Relaxed surfaces of MnTi4O10 (I41/a)

Miller indices refer to the conventional cell with roughly a = 8.4 Å, c = 9.5 Å. A slab's termination, or an adsorbate's site, needn't be the most stable one. Unless it was free, the lattice is the bulk crystal's, which may come from another functional.

A (211) slab with H2O added as an adsorbate (2 H, 6 Mn, 61 O and 24 Ti atoms), relaxed in r2SCAN with the first 60 atoms held:
93
Lattice="7.5935 0 0 1.1759 12.5831 0 0 0 24.1121" pbc="T T F"
O 4.777 2.476 6.143
O 0.069 0.043 6.156
O 2.076 5.168 6.152
O 6.748 7.575 6.205
O 4.026 10.085 6.177
O 6.814 4.791 6.813
O 1.231 9.788 6.843
O 2.104 2.311 6.883
O 3.972 7.252 6.871
O 6.036 12.385 6.874
Ti 1.023 3.973 7.007
Ti 7.767 11.461 7.046
Mn 3.719 1.326 7.057
Ti 5.729 6.358 7.111
Ti 2.954 8.926 7.076
O 7.288 2.468 7.498
Ti 5.556 3.37 7.498
O 6.454 10.006 7.55
Ti 0.809 0.959 7.57
O 4.399 4.928 7.553
Mn 2.819 5.962 7.627
O 1.638 7.432 7.595
Ti 7.597 8.418 7.578
Ti 4.832 10.978 7.575
O 3.688 12.568 7.565
O 4.419 2.088 8.485
O 1.651 4.672 8.517
O 8.406 12.15 8.541
O 6.373 7.071 8.615
O 3.605 9.681 8.559
O 1.07 1.257 9.618
O 5.914 3.744 9.605
O 3.169 6.302 9.569
O 7.859 8.751 9.6
O 5.124 11.357 9.626
O 5.832 0.875 10.521
Ti 4.747 2.483 10.498
O 3.089 3.42 10.542
Ti 1.96 5.031 10.5
O 7.919 6.018 10.53
Mn 6.735 7.485 10.462
O 5.145 8.512 10.529
Ti 3.989 10.077 10.503
Ti 8.708 12.497 10.522
O 2.265 10.995 10.558
O 3.471 1.028 11.086
Ti 1.837 2.015 11.116
O 0.708 3.627 11.077
Ti 6.643 4.563 11.118
O 5.559 6.171 11.096
Ti 3.859 7.132 11.093
O 2.708 8.633 11.057
Ti 0.985 9.552 11.114
O 7.422 11.117 11.089
Mn 5.832 12.145 11.155
O 0.629 0.743 12.046
O 5.477 3.301 12.012
O 2.726 5.79 11.997
O 7.443 8.272 11.991
O 4.707 10.878 12.017
O 6.186 12.552 13.002
O 2.147 2.352 13.099
O 4.166 7.466 13.077
O 1.353 9.945 13.058
O 6.987 4.979 13.194
Mn 0.974 1.069 13.993
Ti 2.959 6.056 13.998
O 1.248 7.032 13.977
Ti 7.71 8.61 14.006
Ti 4.963 11.197 14.042
O 3.318 12.168 14.026
O 6.992 2.103 14.066
Ti 5.863 3.7 14.12
O 4.105 4.579 14.109
O 6.08 9.595 14.052
Ti 5.654 0.689 14.502
Ti 1.995 10.68 14.55
Ti 2.79 3.049 14.607
Ti 4.763 8.153 14.586
O 1.712 4.713 14.734
Mn 7.684 5.72 14.717
O 4.574 2.244 14.803
O 6.5 7.258 14.809
O 3.725 9.828 14.797
O 8.586 12.36 14.755
O 0.937 9.478 15.438
O 5.817 12.038 15.409
O 1.727 1.861 15.465
O 6.583 4.526 15.534
O 3.623 7.011 15.463
H 1.73 6.636 16.486
O 0.785 6.416 16.577
H 7.943 7.262 16.748

A (211) slab with H2O added as an adsorbate (2 H, 6 Mn, 61 O and 24 Ti atoms), relaxed in r2SCAN with the first 60 atoms held:
93
Lattice="7.5935 0 0 1.1759 12.5831 0 0 0 24.1121" pbc="T T F"
O 4.777 2.476 6.143
O 0.069 0.043 6.156
O 2.076 5.168 6.152
O 6.748 7.575 6.205
O 4.026 10.085 6.177
O 6.814 4.791 6.813
O 1.231 9.788 6.843
O 2.104 2.311 6.883
O 3.972 7.252 6.871
O 6.036 12.385 6.874
Ti 1.023 3.973 7.007
Ti 7.767 11.461 7.046
Mn 3.719 1.326 7.057
Ti 5.729 6.358 7.111
Ti 2.954 8.926 7.076
O 7.288 2.468 7.498
Ti 5.556 3.37 7.498
O 6.454 10.006 7.55
Ti 0.809 0.959 7.57
O 4.399 4.928 7.553
Mn 2.819 5.962 7.627
O 1.638 7.432 7.595
Ti 7.597 8.418 7.578
Ti 4.832 10.978 7.575
O 3.688 12.568 7.565
O 4.419 2.088 8.485
O 1.651 4.672 8.517
O 8.406 12.15 8.541
O 6.373 7.071 8.615
O 3.605 9.681 8.559
O 1.07 1.257 9.618
O 5.914 3.744 9.605
O 3.169 6.302 9.569
O 7.859 8.751 9.6
O 5.124 11.357 9.626
O 5.832 0.875 10.521
Ti 4.747 2.483 10.498
O 3.089 3.42 10.542
Ti 1.96 5.031 10.5
O 7.919 6.018 10.53
Mn 6.735 7.485 10.462
O 5.145 8.512 10.529
Ti 3.989 10.077 10.503
Ti 8.708 12.497 10.522
O 2.265 10.995 10.558
O 3.471 1.028 11.086
Ti 1.837 2.015 11.116
O 0.708 3.627 11.077
Ti 6.643 4.563 11.118
O 5.559 6.171 11.096
Ti 3.859 7.132 11.093
O 2.708 8.633 11.057
Ti 0.985 9.552 11.114
O 7.422 11.117 11.089
Mn 5.832 12.145 11.155
O 0.629 0.743 12.046
O 5.477 3.301 12.012
O 2.726 5.79 11.997
O 7.443 8.272 11.991
O 4.707 10.878 12.017
O 6.185 12.559 12.994
O 2.127 2.376 13.104
O 6.966 4.948 13.133
O 4.161 7.464 13.07
O 1.374 9.947 13.112
O 3.318 12.183 13.947
Mn 0.958 1.059 13.954
Ti 2.98 6.082 14.05
Ti 7.759 8.672 14.031
Ti 4.939 11.195 14.011
O 6.974 2.111 14.064
Ti 5.822 3.669 14.117
O 4.077 4.55 14.11
O 1.283 7.045 14.054
O 6.117 9.617 14.061
Ti 5.633 0.679 14.504
Ti 2.754 3.06 14.618
Mn 7.66 5.716 14.561
Ti 4.82 8.15 14.557
O 6.531 7.231 14.733
Ti 2.021 10.703 14.682
O 8.559 12.374 14.706
O 4.558 2.249 14.818
O 1.684 4.716 14.755
O 3.758 9.822 14.778
O 5.761 12.057 15.409
O 1.728 1.799 15.471
O 6.593 4.566 15.473
O 3.736 6.99 15.454
O 0.928 9.501 15.486
H 1.588 0.021 16.484
O 2.69 11.642 16.634
H 3.577 11.363 16.889

A (211) slab with NH3 added as an adsorbate (3 H, 6 Mn, 1 N, 60 O and 24 Ti atoms), relaxed in r2SCAN with the first 60 atoms held:
94
Lattice="7.5935 0 0 1.1759 12.5831 0 0 0 24.1121" pbc="T T F"
O 4.777 2.476 6.143
O 0.069 0.043 6.156
O 2.076 5.168 6.152
O 6.748 7.575 6.205
O 4.026 10.085 6.177
O 6.814 4.791 6.813
O 1.231 9.788 6.843
O 2.104 2.311 6.883
O 3.972 7.252 6.871
O 6.036 12.385 6.874
Ti 1.023 3.973 7.007
Ti 7.767 11.461 7.046
Mn 3.719 1.326 7.057
Ti 5.729 6.358 7.111
Ti 2.954 8.926 7.076
O 7.288 2.468 7.498
Ti 5.556 3.37 7.498
O 6.454 10.006 7.55
Ti 0.809 0.959 7.57
O 4.399 4.928 7.553
Mn 2.819 5.962 7.627
O 1.638 7.432 7.595
Ti 7.597 8.418 7.578
Ti 4.832 10.978 7.575
O 3.688 12.568 7.565
O 4.419 2.088 8.485
O 1.651 4.672 8.517
O 8.406 12.15 8.541
O 6.373 7.071 8.615
O 3.605 9.681 8.559
O 1.07 1.257 9.618
O 5.914 3.744 9.605
O 3.169 6.302 9.569
O 7.859 8.751 9.6
O 5.124 11.357 9.626
O 5.832 0.875 10.521
Ti 4.747 2.483 10.498
O 3.089 3.42 10.542
Ti 1.96 5.031 10.5
O 7.919 6.018 10.53
Mn 6.735 7.485 10.462
O 5.145 8.512 10.529
Ti 3.989 10.077 10.503
Ti 8.708 12.497 10.522
O 2.265 10.995 10.558
O 3.471 1.028 11.086
Ti 1.837 2.015 11.116
O 0.708 3.627 11.077
Ti 6.643 4.563 11.118
O 5.559 6.171 11.096
Ti 3.859 7.132 11.093
O 2.708 8.633 11.057
Ti 0.985 9.552 11.114
O 7.422 11.117 11.089
Mn 5.832 12.145 11.155
O 0.629 0.743 12.046
O 5.477 3.301 12.012
O 2.726 5.79 11.997
O 7.443 8.272 11.991
O 4.707 10.878 12.017
O 6.189 12.555 13
O 2.151 2.356 13.094
O 4.157 7.476 13.071
O 1.36 9.947 13.056
O 6.99 4.975 13.176
Mn 0.981 1.079 13.992
Ti 2.973 6.064 14.005
O 1.263 7.044 14.011
Ti 7.719 8.623 14.011
Ti 4.97 11.208 14.041
O 3.327 12.181 14.026
O 7.001 2.113 14.066
Ti 5.881 3.717 14.102
O 4.115 4.586 14.106
O 6.093 9.61 14.055
Ti 5.659 0.7 14.497
Ti 2.003 10.691 14.543
Ti 2.804 3.055 14.594
Ti 4.772 8.166 14.572
O 1.725 4.715 14.745
Mn 7.692 5.734 14.731
O 4.581 2.251 14.797
O 6.501 7.265 14.783
O 3.732 9.838 14.795
O 8.594 12.371 14.755
O 0.943 9.502 15.438
O 5.824 12.051 15.409
O 1.737 1.877 15.465
O 6.587 4.525 15.543
O 3.667 7.011 15.463
N 0.711 6.341 16.611
H 1.663 6.704 16.581
H 7.687 7.066 16.959
H 0.664 5.533 17.221

A (211) slab with NH3 added as an adsorbate (3 H, 6 Mn, 1 N, 60 O and 24 Ti atoms), relaxed in r2SCAN with the first 60 atoms held:
94
Lattice="7.5935 0 0 1.1759 12.5831 0 0 0 24.1121" pbc="T T F"
O 4.777 2.476 6.143
O 0.069 0.043 6.156
O 2.076 5.168 6.152
O 6.748 7.575 6.205
O 4.026 10.085 6.177
O 6.814 4.791 6.813
O 1.231 9.788 6.843
O 2.104 2.311 6.883
O 3.972 7.252 6.871
O 6.036 12.385 6.874
Ti 1.023 3.973 7.007
Ti 7.767 11.461 7.046
Mn 3.719 1.326 7.057
Ti 5.729 6.358 7.111
Ti 2.954 8.926 7.076
O 7.288 2.468 7.498
Ti 5.556 3.37 7.498
O 6.454 10.006 7.55
Ti 0.809 0.959 7.57
O 4.399 4.928 7.553
Mn 2.819 5.962 7.627
O 1.638 7.432 7.595
Ti 7.597 8.418 7.578
Ti 4.832 10.978 7.575
O 3.688 12.568 7.565
O 4.419 2.088 8.485
O 1.651 4.672 8.517
O 8.406 12.15 8.541
O 6.373 7.071 8.615
O 3.605 9.681 8.559
O 1.07 1.257 9.618
O 5.914 3.744 9.605
O 3.169 6.302 9.569
O 7.859 8.751 9.6
O 5.124 11.357 9.626
O 5.832 0.875 10.521
Ti 4.747 2.483 10.498
O 3.089 3.42 10.542
Ti 1.96 5.031 10.5
O 7.919 6.018 10.53
Mn 6.735 7.485 10.462
O 5.145 8.512 10.529
Ti 3.989 10.077 10.503
Ti 8.708 12.497 10.522
O 2.265 10.995 10.558
O 3.471 1.028 11.086
Ti 1.837 2.015 11.116
O 0.708 3.627 11.077
Ti 6.643 4.563 11.118
O 5.559 6.171 11.096
Ti 3.859 7.132 11.093
O 2.708 8.633 11.057
Ti 0.985 9.552 11.114
O 7.422 11.117 11.089
Mn 5.832 12.145 11.155
O 0.629 0.743 12.046
O 5.477 3.301 12.012
O 2.726 5.79 11.997
O 7.443 8.272 11.991
O 4.707 10.878 12.017
O 6.197 12.544 12.997
O 2.148 2.366 13.133
O 6.961 4.962 13.119
O 4.146 7.485 13.074
O 1.364 9.943 13.058
Mn 0.996 1.094 13.975
O 6.998 2.117 14.05
Ti 2.972 6.063 14.019
O 1.27 7.061 14.046
Ti 7.726 8.651 14.041
Ti 4.967 11.208 14.041
O 3.337 12.184 14.019
Ti 5.828 3.66 14.09
O 4.093 4.566 14.075
O 6.098 9.611 14.067
Ti 5.683 0.672 14.49
Mn 7.655 5.722 14.546
Ti 2.014 10.703 14.537
Ti 4.782 8.158 14.572
Ti 2.793 3.075 14.718
O 1.668 4.746 14.714
O 8.595 12.365 14.741
O 4.6 2.24 14.796
O 6.519 7.246 14.754
O 3.737 9.833 14.792
O 0.94 9.541 15.441
O 5.821 12.057 15.411
O 1.697 1.838 15.479
O 6.588 4.567 15.464
O 3.729 6.958 15.46
N 3.246 3.759 16.833
H 3.755 4.639 16.834
H 3.797 3.075 17.337
H 2.376 3.898 17.334

A (211) slab (6 Mn, 60 O and 24 Ti atoms), relaxed in HSE06+D4 with the first 60 atoms held:
90
Lattice="7.5935 0 0 1.1759 12.5831 0 0 0 24.1121" pbc="T T F"
O 4.777 2.476 6.143
O 0.069 0.043 6.156
O 2.076 5.168 6.152
O 6.748 7.575 6.205
O 4.026 10.085 6.177
O 6.814 4.791 6.813
O 1.231 9.788 6.843
O 2.104 2.311 6.883
O 3.972 7.252 6.871
O 6.036 12.385 6.874
Ti 1.023 3.973 7.007
Ti 7.767 11.461 7.046
Mn 3.719 1.326 7.057
Ti 5.729 6.358 7.111
Ti 2.954 8.926 7.076
O 7.288 2.468 7.498
Ti 5.556 3.37 7.498
O 6.454 10.006 7.55
Ti 0.809 0.959 7.57
O 4.399 4.928 7.553
Mn 2.819 5.962 7.627
O 1.638 7.432 7.595
Ti 7.597 8.418 7.578
Ti 4.832 10.978 7.575
O 3.688 12.568 7.565
O 4.419 2.088 8.485
O 1.651 4.672 8.517
O 8.406 12.15 8.541
O 6.373 7.071 8.615
O 3.605 9.681 8.559
O 1.07 1.257 9.618
O 5.914 3.744 9.605
O 3.169 6.302 9.569
O 7.859 8.751 9.6
O 5.124 11.357 9.626
O 5.832 0.875 10.521
Ti 4.747 2.483 10.498
O 3.089 3.42 10.542
Ti 1.96 5.031 10.5
O 7.919 6.018 10.53
Mn 6.735 7.485 10.462
O 5.145 8.512 10.529
Ti 3.989 10.077 10.503
Ti 8.708 12.497 10.522
O 2.265 10.995 10.558
O 3.471 1.028 11.086
Ti 1.837 2.015 11.116
O 0.708 3.627 11.077
Ti 6.643 4.563 11.118
O 5.559 6.171 11.096
Ti 3.859 7.132 11.093
O 2.708 8.633 11.057
Ti 0.985 9.552 11.114
O 7.422 11.117 11.089
Mn 5.832 12.145 11.155
O 0.629 0.743 12.046
O 5.477 3.301 12.012
O 2.726 5.79 11.997
O 7.443 8.272 11.991
O 4.707 10.878 12.017
O 4.151 7.465 13.046
O 1.353 9.939 13.031
O 6.184 12.545 12.983
O 2.134 2.359 13.076
O 6.959 4.94 13.103
Mn 0.972 1.076 13.969
Ti 2.983 6.078 14.02
O 1.28 7.055 14.04
Ti 7.727 8.645 14.015
Ti 4.963 11.204 14.017
O 3.324 12.182 14.017
O 6.977 2.102 14.051
Ti 5.824 3.666 14.085
O 4.091 4.568 14.102
O 6.104 9.611 14.057
Ti 5.655 0.682 14.467
Mn 7.668 5.717 14.509
Ti 4.796 8.162 14.52
Ti 2.014 10.696 14.494
Ti 2.77 3.07 14.563
O 4.568 2.247 14.738
O 1.69 4.732 14.669
O 6.527 7.24 14.678
O 3.734 9.831 14.705
O 8.588 12.369 14.69
O 1.726 1.889 15.421
O 6.611 4.567 15.413
O 3.736 7.003 15.407
O 0.951 9.544 15.389
O 5.815 12.056 15.366

A (211) slab with H2O added as an adsorbate (2 H, 6 Mn, 61 O and 24 Ti atoms), relaxed in HSE06+D4 with the first 60 atoms held:
93
Lattice="7.5935 0 0 1.1759 12.5831 0 0 0 24.1121" pbc="T T F"
O 4.777 2.476 6.143
O 0.069 0.043 6.156
O 2.076 5.168 6.152
O 6.748 7.575 6.205
O 4.026 10.085 6.177
O 6.814 4.791 6.813
O 1.231 9.788 6.843
O 2.104 2.311 6.883
O 3.972 7.252 6.871
O 6.036 12.385 6.874
Ti 1.023 3.973 7.007
Ti 7.767 11.461 7.046
Mn 3.719 1.326 7.057
Ti 5.729 6.358 7.111
Ti 2.954 8.926 7.076
O 7.288 2.468 7.498
Ti 5.556 3.37 7.498
O 6.454 10.006 7.55
Ti 0.809 0.959 7.57
O 4.399 4.928 7.553
Mn 2.819 5.962 7.627
O 1.638 7.432 7.595
Ti 7.597 8.418 7.578
Ti 4.832 10.978 7.575
O 3.688 12.568 7.565
O 4.419 2.088 8.485
O 1.651 4.672 8.517
O 8.406 12.15 8.541
O 6.373 7.071 8.615
O 3.605 9.681 8.559
O 1.07 1.257 9.618
O 5.914 3.744 9.605
O 3.169 6.302 9.569
O 7.859 8.751 9.6
O 5.124 11.357 9.626
O 5.832 0.875 10.521
Ti 4.747 2.483 10.498
O 3.089 3.42 10.542
Ti 1.96 5.031 10.5
O 7.919 6.018 10.53
Mn 6.735 7.485 10.462
O 5.145 8.512 10.529
Ti 3.989 10.077 10.503
Ti 8.708 12.497 10.522
O 2.265 10.995 10.558
O 3.471 1.028 11.086
Ti 1.837 2.015 11.116
O 0.708 3.627 11.077
Ti 6.643 4.563 11.118
O 5.559 6.171 11.096
Ti 3.859 7.132 11.093
O 2.708 8.633 11.057
Ti 0.985 9.552 11.114
O 7.422 11.117 11.089
Mn 5.832 12.145 11.155
O 0.629 0.743 12.046
O 5.477 3.301 12.012
O 2.726 5.79 11.997
O 7.443 8.272 11.991
O 4.707 10.878 12.017
O 4.16 7.452 13.048
O 1.341 9.937 13.031
O 6.179 12.541 12.982
O 2.135 2.343 13.077
O 6.975 4.961 13.162
Mn 0.969 1.063 13.972
Ti 2.955 6.048 13.975
O 1.243 7.025 13.958
Ti 7.705 8.604 13.982
O 6.074 9.584 14.044
Ti 4.958 11.19 14.019
O 3.31 12.155 14.017
O 6.978 2.089 14.053
Ti 5.85 3.689 14.088
O 4.092 4.569 14.095
Ti 5.648 0.685 14.463
Ti 4.762 8.149 14.536
Ti 1.993 10.676 14.501
Ti 2.785 3.049 14.563
O 4.564 2.236 14.737
O 1.708 4.711 14.675
Mn 7.679 5.712 14.664
O 6.498 7.252 14.748
O 3.719 9.818 14.728
O 8.581 12.353 14.699
O 1.732 1.873 15.422
O 3.632 7.013 15.41
O 0.943 9.483 15.385
O 5.813 12.04 15.361
O 6.577 4.521 15.474
O 0.765 6.39 16.534
H 1.697 6.653 16.453
H 7.886 7.201 16.75

A (211) slab with H2O added as an adsorbate (2 H, 6 Mn, 61 O and 24 Ti atoms), relaxed in HSE06+D4 with the first 60 atoms held:
93
Lattice="7.5935 0 0 1.1759 12.5831 0 0 0 24.1121" pbc="T T F"
O 4.777 2.476 6.143
O 0.069 0.043 6.156
O 2.076 5.168 6.152
O 6.748 7.575 6.205
O 4.026 10.085 6.177
O 6.814 4.791 6.813
O 1.231 9.788 6.843
O 2.104 2.311 6.883
O 3.972 7.252 6.871
O 6.036 12.385 6.874
Ti 1.023 3.973 7.007
Ti 7.767 11.461 7.046
Mn 3.719 1.326 7.057
Ti 5.729 6.358 7.111
Ti 2.954 8.926 7.076
O 7.288 2.468 7.498
Ti 5.556 3.37 7.498
O 6.454 10.006 7.55
Ti 0.809 0.959 7.57
O 4.399 4.928 7.553
Mn 2.819 5.962 7.627
O 1.638 7.432 7.595
Ti 7.597 8.418 7.578
Ti 4.832 10.978 7.575
O 3.688 12.568 7.565
O 4.419 2.088 8.485
O 1.651 4.672 8.517
O 8.406 12.15 8.541
O 6.373 7.071 8.615
O 3.605 9.681 8.559
O 1.07 1.257 9.618
O 5.914 3.744 9.605
O 3.169 6.302 9.569
O 7.859 8.751 9.6
O 5.124 11.357 9.626
O 5.832 0.875 10.521
Ti 4.747 2.483 10.498
O 3.089 3.42 10.542
Ti 1.96 5.031 10.5
O 7.919 6.018 10.53
Mn 6.735 7.485 10.462
O 5.145 8.512 10.529
Ti 3.989 10.077 10.503
Ti 8.708 12.497 10.522
O 2.265 10.995 10.558
O 3.471 1.028 11.086
Ti 1.837 2.015 11.116
O 0.708 3.627 11.077
Ti 6.643 4.563 11.118
O 5.559 6.171 11.096
Ti 3.859 7.132 11.093
O 2.708 8.633 11.057
Ti 0.985 9.552 11.114
O 7.422 11.117 11.089
Mn 5.832 12.145 11.155
O 0.629 0.743 12.046
O 5.477 3.301 12.012
O 2.726 5.79 11.997
O 7.443 8.272 11.991
O 4.707 10.878 12.017
O 4.152 7.451 13.043
O 6.178 12.549 12.975
O 2.118 2.366 13.081
O 6.954 4.932 13.107
O 1.357 9.938 13.082
Mn 0.955 1.054 13.933
O 3.31 12.171 13.938
Ti 2.975 6.073 14.025
O 1.277 7.036 14.039
Ti 7.749 8.664 14.005
Ti 4.935 11.191 13.989
O 6.961 2.097 14.051
Ti 5.813 3.658 14.086
O 4.068 4.541 14.099
O 6.108 9.604 14.051
Ti 5.633 0.674 14.463
Mn 7.657 5.713 14.513
Ti 4.817 8.146 14.508
Ti 2.752 3.058 14.574
Ti 2.017 10.698 14.627
O 1.682 4.713 14.695
O 6.527 7.226 14.672
O 3.75 9.816 14.71
O 8.557 12.369 14.652
O 4.551 2.24 14.754
O 1.734 1.809 15.428
O 6.592 4.562 15.416
O 3.74 6.993 15.402
O 0.933 9.502 15.429
O 5.766 12.057 15.361
H 2.759 12.574 16.462
O 2.661 11.616 16.6
H 3.524 11.316 16.901

A (211) slab with NH3 added as an adsorbate (3 H, 6 Mn, 1 N, 60 O and 24 Ti atoms), relaxed in HSE06+D4 with the first 60 atoms held:
94
Lattice="7.5935 0 0 1.1759 12.5831 0 0 0 24.1121" pbc="T T F"
O 4.777 2.476 6.143
O 0.069 0.043 6.156
O 2.076 5.168 6.152
O 6.748 7.575 6.205
O 4.026 10.085 6.177
O 6.814 4.791 6.813
O 1.231 9.788 6.843
O 2.104 2.311 6.883
O 3.972 7.252 6.871
O 6.036 12.385 6.874
Ti 1.023 3.973 7.007
Ti 7.767 11.461 7.046
Mn 3.719 1.326 7.057
Ti 5.729 6.358 7.111
Ti 2.954 8.926 7.076
O 7.288 2.468 7.498
Ti 5.556 3.37 7.498
O 6.454 10.006 7.55
Ti 0.809 0.959 7.57
O 4.399 4.928 7.553
Mn 2.819 5.962 7.627
O 1.638 7.432 7.595
Ti 7.597 8.418 7.578
Ti 4.832 10.978 7.575
O 3.688 12.568 7.565
O 4.419 2.088 8.485
O 1.651 4.672 8.517
O 8.406 12.15 8.541
O 6.373 7.071 8.615
O 3.605 9.681 8.559
O 1.07 1.257 9.618
O 5.914 3.744 9.605
O 3.169 6.302 9.569
O 7.859 8.751 9.6
O 5.124 11.357 9.626
O 5.832 0.875 10.521
Ti 4.747 2.483 10.498
O 3.089 3.42 10.542
Ti 1.96 5.031 10.5
O 7.919 6.018 10.53
Mn 6.735 7.485 10.462
O 5.145 8.512 10.529
Ti 3.989 10.077 10.503
Ti 8.708 12.497 10.522
O 2.265 10.995 10.558
O 3.471 1.028 11.086
Ti 1.837 2.015 11.116
O 0.708 3.627 11.077
Ti 6.643 4.563 11.118
O 5.559 6.171 11.096
Ti 3.859 7.132 11.093
O 2.708 8.633 11.057
Ti 0.985 9.552 11.114
O 7.422 11.117 11.089
Mn 5.832 12.145 11.155
O 0.629 0.743 12.046
O 5.477 3.301 12.012
O 2.726 5.79 11.997
O 7.443 8.272 11.991
O 4.707 10.878 12.017
O 4.153 7.462 13.044
O 1.347 9.941 13.029
O 6.183 12.544 12.981
O 2.14 2.346 13.071
O 6.977 4.957 13.141
Mn 0.976 1.073 13.971
Ti 2.968 6.056 13.981
O 1.258 7.038 13.989
Ti 7.713 8.616 13.985
O 6.086 9.599 14.047
Ti 4.966 11.201 14.018
O 3.319 12.168 14.019
O 6.987 2.097 14.053
Ti 5.869 3.704 14.066
O 4.103 4.576 14.091
Ti 5.654 0.695 14.457
Ti 2.8 3.055 14.549
Ti 4.772 8.16 14.524
Ti 2 10.686 14.496
O 4.573 2.243 14.73
O 1.721 4.714 14.684
Mn 7.688 5.727 14.675
O 6.501 7.259 14.725
O 3.726 9.828 14.725
O 8.589 12.364 14.7
O 1.742 1.889 15.422
O 3.675 7.012 15.411
O 0.949 9.504 15.385
O 5.821 12.053 15.363
O 6.582 4.52 15.48
H 1.64 6.668 16.546
N 0.686 6.315 16.554
H 7.663 7.042 16.897
H 0.617 5.502 17.154
